Relaxed crystal structures

Y2Tl3 (P4/m), relaxed in r2SCAN:
{"group": "P4/m", "cell": {"a": 7.724, "c": 4.54}, "sites": [["Y", "4j", 0.1951, 0.3672, 0], ["Tl", "1a", 0, 0, 0], ["Tl", "1d", 0.5, 0.5, 0.5], ["Tl", "4k", 0.1065, 0.6752, 0.5]]}
